Relaxed structures: LaNiSiN

One point defect at a time was put into LaNiSiN: Ni vacancy; Si-on-Ni antisite; La vacancy. The perfect cell has 32 atoms. Its lattice was held, and the atoms relaxed.

A neutral Ni vacancy in LaNiSiN (P4/nmm), 32-atom cell, relaxed in r2SCAN:
{"group": "I-4m2", "cell": {"a": 7.654, "c": 16.651}, "sites": [["La", "8i", 0, 0.2503, 0.8311], ["La", "8i", 0, 0.2505, 0.3303], ["N", "8i", 0, 0.245, 0.1777], ["N", "8i", 0, 0.2471, 0.6821], ["Ni", "2b", 0, 0, 0.5], ["Ni", "4f", 0, 0.5, 0.5029], ["Ni", "8g", 0.2458, 0.2458, 0.5], ["Si", "8i", 0, 0.2483, 0.5758], ["Si", "8i", 0, 0.2525, 0.0707]]}

A neutral Ni vacancy in LaNiSiN (P4/nmm), 32-atom cell, relaxed in PBEsol:
{"group": "I-4m2", "cell": {"a": 7.583, "c": 16.589}, "sites": [["La", "8i", 0, 0.2501, 0.8302], ["La", "8i", 0, 0.252, 0.33], ["N", "8i", 0, 0.2465, 0.1788], ["N", "8i", 0, 0.2476, 0.6828], ["Ni", "2b", 0, 0, 0.5], ["Ni", "4f", 0, 0.5, 0.5022], ["Ni", "8g", 0.2454, 0.2454, 0.5], ["Si", "8i", 0, 0.2452, 0.0708], ["Si", "8i", 0, 0.2485, 0.5763]]}

A neutral Ni vacancy in LaNiSiN (P4/nmm), 32-atom cell, relaxed in r2SCAN+rVV10:
{"group": "I-4m2", "cell": {"a": 7.627, "c": 16.63}, "sites": [["La", "8i", 0, 0.2502, 0.831], ["La", "8i", 0, 0.2509, 0.3303], ["N", "8i", 0, 0.2452, 0.1779], ["N", "8i", 0, 0.2471, 0.6822], ["Ni", "2b", 0, 0, 0.5], ["Ni", "4f", 0, 0.5, 0.5028], ["Ni", "8g", 0.2457, 0.2457, 0.5], ["Si", "8i", 0, 0.2483, 0.5758], ["Si", "8i", 0, 0.2509, 0.0706]]}

A neutral Si-on-Ni antisite in LaNiSiN (P4/nmm), 32-atom cell, relaxed in r2SCAN:
{"group": "I-4m2", "cell": {"a": 7.654, "c": 16.651}, "sites": [["La", "8i", 0, 0.247, 0.8302], ["La", "8i", 0, 0.2491, 0.3311], ["N", "8i", 0, 0.2467, 0.6821], ["N", "8i", 0, 0.2508, 0.1812], ["Ni", "2a", 0, 0, 0], ["Ni", "4f", 0, 0.5, 0.0016], ["Ni", "8g", 0.2486, 0.2486, 0.5], ["Si", "2b", 0, 0, 0.5], ["Si", "8i", 0, 0.2501, 0.0747], ["Si", "8i", 0, 0.2633, 0.5768]]}

A neutral Si-on-Ni antisite in LaNiSiN (P4/nmm), 32-atom cell, relaxed in PBEsol:
{"group": "I-4m2", "cell": {"a": 7.583, "c": 16.589}, "sites": [["La", "8i", 0, 0.247, 0.3298], ["La", "8i", 0, 0.249, 0.8308], ["N", "8i", 0, 0.2467, 0.1833], ["N", "8i", 0, 0.2509, 0.6823], ["Ni", "2b", 0, 0, 0.5], ["Ni", "4f", 0, 0.5, 0.502], ["Ni", "8g", 0.2482, 0.2482, 0], ["Si", "2a", 0, 0, 0], ["Si", "8i", 0, 0.2496, 0.5755], ["Si", "8i", 0, 0.264, 0.0777]]}

A neutral Si-on-Ni antisite in LaNiSiN (P4/nmm), 32-atom cell, relaxed in r2SCAN+rVV10:
{"group": "I-4m2", "cell": {"a": 7.627, "c": 16.63}, "sites": [["La", "8i", 0, 0.247, 0.8301], ["La", "8i", 0, 0.2491, 0.3311], ["N", "8i", 0, 0.2469, 0.6823], ["N", "8i", 0, 0.2509, 0.1813], ["Ni", "2a", 0, 0, 0], ["Ni", "4f", 0, 0.5, 0.0017], ["Ni", "8g", 0.2485, 0.2485, 0.5], ["Si", "2b", 0, 0, 0.5], ["Si", "8i", 0, 0.25, 0.0748], ["Si", "8i", 0, 0.2634, 0.5769]]}

A neutral La vacancy in LaNiSiN (P4/nmm), 32-atom cell, relaxed in r2SCAN:
{"group": "I4mm", "cell": {"a": 7.654, "c": 16.651}, "sites": [["La", "2a", 0, 0, 0.6674], ["La", "4b", 0, 0.5, 0.1697], ["La", "8c", 0.2439, 0.2439, 0.3259], ["N", "2a", 0, 0, 0.3301], ["N", "2a", 0, 0, 0.8183], ["N", "4b", 0, 0.5, 0.3173], ["N", "8c", 0.2376, 0.2376, 0.6803], ["Ni", "8d", 0, 0.2502, 0.9986], ["Ni", "8d", 0, 0.2555, 0.5019], ["Si", "2a", 0, 0, 0.4337], ["Si", "2a", 0, 0, 0.9232], ["Si", "4b", 0, 0.5, 0.4235], ["Si", "8c", 0.2428, 0.2428, 0.0773]]}

A neutral La vacancy in LaNiSiN (P4/nmm), 32-atom cell, relaxed in PBEsol:
{"group": "I4mm", "cell": {"a": 7.583, "c": 16.589}, "sites": [["La", "2a", 0, 0, 0.6676], ["La", "4b", 0, 0.5, 0.1702], ["La", "8c", 0.2442, 0.2442, 0.326], ["N", "2a", 0, 0, 0.329], ["N", "2a", 0, 0, 0.8168], ["N", "4b", 0, 0.5, 0.3164], ["N", "8c", 0.2378, 0.2378, 0.6813], ["Ni", "8d", 0, 0.25, 0.9982], ["Ni", "8d", 0, 0.2554, 0.5022], ["Si", "2a", 0, 0, 0.433], ["Si", "2a", 0, 0, 0.9221], ["Si", "4b", 0, 0.5, 0.4229], ["Si", "8c", 0.2424, 0.2424, 0.0778]]}

A neutral La vacancy in LaNiSiN (P4/nmm), 32-atom cell, relaxed in r2SCAN+rVV10:
{"group": "I4mm", "cell": {"a": 7.627, "c": 16.63}, "sites": [["La", "2a", 0, 0, 0.6672], ["La", "4b", 0, 0.5, 0.1698], ["La", "8c", 0.2439, 0.2439, 0.3259], ["N", "2a", 0, 0, 0.3298], ["N", "2a", 0, 0, 0.8179], ["N", "4b", 0, 0.5, 0.3173], ["N", "8c", 0.238, 0.238, 0.6805], ["Ni", "8d", 0, 0.2501, 0.9985], ["Ni", "8d", 0, 0.2554, 0.502], ["Si", "2a", 0, 0, 0.4335], ["Si", "2a", 0, 0, 0.9228], ["Si", "4b", 0, 0.5, 0.4234], ["Si", "8c", 0.2422, 0.2422, 0.0775]]}
